Relaxed surfaces of AgCu5Ba4 (P21/m)

Miller indices refer to the conventional cell with roughly a = 8.9 Å, b = 4.5 Å, c = 15.0 Å, beta = 98.5°. A slab's termination, or an adsorbate's site, needn't be the most stable one. Unless it was free, the lattice is the bulk crystal's, which may come from another functional.

A (001) slab (2 Ag, 8 Ba and 10 Cu atoms), relaxed in RPBE:
20
Lattice="4.5961 0 0 0 9.1573 0 0 0 27.4216" pbc="T T F"
Ba 3.447 0.083 7.964
Ba 3.447 4.491 7.964
Ag 1.149 6.865 9.065
Cu 1.149 2.288 9.297
Cu 3.447 2.288 10.452
Cu 3.447 6.867 10.513
Ba 1.149 0.008 11.806
Ba 1.149 4.569 11.805
Cu 3.447 2.289 13.08
Cu 3.447 6.868 13.093
Cu 1.149 2.289 14.328
Cu 1.149 6.868 14.341
Ba 3.447 4.588 15.616
Ba 3.447 9.15 15.616
Cu 1.149 2.29 16.908
Cu 1.149 6.869 16.97
Cu 3.447 6.87 18.124
Ag 3.447 2.292 18.357
Ba 1.149 4.666 19.458
Ba 1.149 9.074 19.457

A (001) slab with H added as an adsorbate (4 Ag, 16 Ba, 20 Cu and 1 H atoms), relaxed in RPBE with the first 28 atoms held:
41
Lattice="-9.1921 0 0 -4.5961 -9.1573 0 0 0 27.4216" pbc="T T F"
Ba -10.341 -9.074 6.714
Ba -5.745 -9.074 6.714
Ba -10.341 -4.666 6.714
Ba -5.745 -4.666 6.714
Ag -8.043 -2.292 7.815
Ag -3.447 -2.292 7.815
Cu -8.043 -6.87 8.047
Cu -3.447 -6.87 8.047
Cu -10.341 -6.869 9.202
Cu -5.745 -6.869 9.202
Cu -5.745 -2.29 9.263
Cu -1.149 -2.29 9.263
Ba -12.639 -9.15 10.556
Ba -8.043 -9.15 10.556
Ba -8.043 -4.588 10.555
Ba -3.447 -4.588 10.555
Cu -10.341 -6.868 11.83
Cu -5.745 -6.868 11.83
Cu -5.745 -2.289 11.843
Cu -1.149 -2.289 11.843
Cu -8.043 -6.868 13.078
Cu -3.447 -6.868 13.078
Cu -8.043 -2.289 13.091
Cu -3.447 -2.289 13.091
Ba -10.341 -4.569 14.366
Ba -5.745 -4.569 14.366
Ba -5.745 -0.008 14.366
Ba -1.149 -0.008 14.366
Cu -8.043 -6.867 15.667
Cu -3.447 -6.867 15.667
Cu -8.087 -2.288 15.69
Cu -3.403 -2.288 15.69
Cu -5.745 -2.288 16.841
Cu -1.149 -2.288 17.007
Ag -10.341 -6.883 17.12
Ag -5.745 -6.851 17.12
Ba -8.084 -4.429 18.202
Ba -3.407 -4.429 18.202
Ba -8.084 -0.148 18.202
Ba -3.406 -0.148 18.202
H -1.149 -2.285 18.709

A (001) slab with H added as an adsorbate (4 Ag, 16 Ba, 20 Cu and 1 H atoms), relaxed in RPBE with the first 28 atoms held:
41
Lattice="-9.1921 0 0 -4.5961 -9.1573 0 0 0 27.4216" pbc="T T F"
Ba -10.341 -9.074 6.714
Ba -5.745 -9.074 6.714
Ba -10.341 -4.666 6.714
Ba -5.745 -4.666 6.714
Ag -8.043 -2.292 7.815
Ag -3.447 -2.292 7.815
Cu -8.043 -6.87 8.047
Cu -3.447 -6.87 8.047
Cu -10.341 -6.869 9.202
Cu -5.745 -6.869 9.202
Cu -5.745 -2.29 9.263
Cu -1.149 -2.29 9.263
Ba -12.639 -9.15 10.556
Ba -8.043 -9.15 10.556
Ba -8.043 -4.588 10.555
Ba -3.447 -4.588 10.555
Cu -10.341 -6.868 11.83
Cu -5.745 -6.868 11.83
Cu -5.745 -2.289 11.843
Cu -1.149 -2.289 11.843
Cu -8.043 -6.868 13.078
Cu -3.447 -6.868 13.078
Cu -8.043 -2.289 13.091
Cu -3.447 -2.289 13.091
Ba -10.341 -4.569 14.366
Ba -5.745 -4.569 14.366
Ba -5.745 -0.008 14.366
Ba -1.149 -0.008 14.366
Cu -12.639 -6.882 15.66
Cu -8.043 -6.854 15.66
Cu -8.05 -2.29 15.681
Cu -3.446 -2.288 15.684
Cu -10.322 -2.289 16.815
Cu -5.769 -2.289 16.791
Ag -10.341 -6.871 17.133
Ag -5.744 -6.866 17.133
Ba -8.045 -4.509 18.167
Ba -8.045 -0.071 18.167
Ba -3.456 -4.345 18.338
Ba -3.456 -0.234 18.338
H -3.526 -2.29 19.84

A (001) slab with Cl added as an adsorbate (4 Ag, 16 Ba, 1 Cl and 20 Cu atoms), relaxed in RPBE with the first 28 atoms held:
41
Lattice="-9.1921 0 0 -4.5961 -9.1573 0 0 0 27.4216" pbc="T T F"
Ba -10.341 -9.074 6.714
Ba -5.745 -9.074 6.714
Ba -10.341 -4.666 6.714
Ba -5.745 -4.666 6.714
Ag -8.043 -2.292 7.815
Ag -3.447 -2.292 7.815
Cu -8.043 -6.87 8.047
Cu -3.447 -6.87 8.047
Cu -10.341 -6.869 9.202
Cu -5.745 -6.869 9.202
Cu -5.745 -2.29 9.263
Cu -1.149 -2.29 9.263
Ba -12.639 -9.15 10.556
Ba -8.043 -9.15 10.556
Ba -8.043 -4.588 10.555
Ba -3.447 -4.588 10.555
Cu -10.341 -6.868 11.83
Cu -5.745 -6.868 11.83
Cu -5.745 -2.289 11.843
Cu -1.149 -2.289 11.843
Cu -8.043 -6.868 13.078
Cu -3.447 -6.868 13.078
Cu -8.043 -2.289 13.091
Cu -3.447 -2.289 13.091
Ba -10.341 -4.569 14.366
Ba -5.745 -4.569 14.366
Ba -5.745 -0.008 14.366
Ba -1.149 -0.008 14.366
Cu -12.639 -6.883 15.651
Cu -8.043 -6.853 15.651
Cu -8.037 -2.289 15.686
Cu -3.449 -2.289 15.696
Cu -10.321 -2.289 16.799
Cu -5.761 -2.289 16.826
Ag -10.341 -6.869 17.124
Ag -5.745 -6.868 17.124
Ba -8.044 -4.508 18.166
Ba -8.044 -0.071 18.166
Ba -3.44 -4.413 18.324
Ba -3.44 -0.168 18.325
Cl -3.272 -2.291 20.5

A (001) slab with Cl added as an adsorbate (4 Ag, 16 Ba, 1 Cl and 20 Cu atoms), relaxed in RPBE with the first 28 atoms held:
41
Lattice="-9.1921 0 0 -4.5961 -9.1573 0 0 0 27.4216" pbc="T T F"
Ba -10.341 -9.074 6.714
Ba -5.745 -9.074 6.714
Ba -10.341 -4.666 6.714
Ba -5.745 -4.666 6.714
Ag -8.043 -2.292 7.815
Ag -3.447 -2.292 7.815
Cu -8.043 -6.87 8.047
Cu -3.447 -6.87 8.047
Cu -10.341 -6.869 9.202
Cu -5.745 -6.869 9.202
Cu -5.745 -2.29 9.263
Cu -1.149 -2.29 9.263
Ba -12.639 -9.15 10.556
Ba -8.043 -9.15 10.556
Ba -8.043 -4.588 10.555
Ba -3.447 -4.588 10.555
Cu -10.341 -6.868 11.83
Cu -5.745 -6.868 11.83
Cu -5.745 -2.289 11.843
Cu -1.149 -2.289 11.843
Cu -8.043 -6.868 13.078
Cu -3.447 -6.868 13.078
Cu -8.043 -2.289 13.091
Cu -3.447 -2.289 13.091
Ba -10.341 -4.569 14.366
Ba -5.745 -4.569 14.366
Ba -5.745 -0.008 14.366
Ba -1.149 -0.008 14.366
Cu -8.043 -6.867 15.679
Cu -3.447 -6.867 15.679
Cu -7.999 -2.288 15.686
Cu -3.491 -2.288 15.686
Cu -1.149 -2.288 16.622
Cu -5.745 -2.288 16.916
Ag -10.341 -6.908 17.148
Ag -5.745 -6.826 17.148
Ba -8.127 -4.414 18.242
Ba -3.364 -4.415 18.241
Ba -8.127 -0.162 18.242
Ba -3.364 -0.162 18.241
Cl -10.337 -2.289 19.902
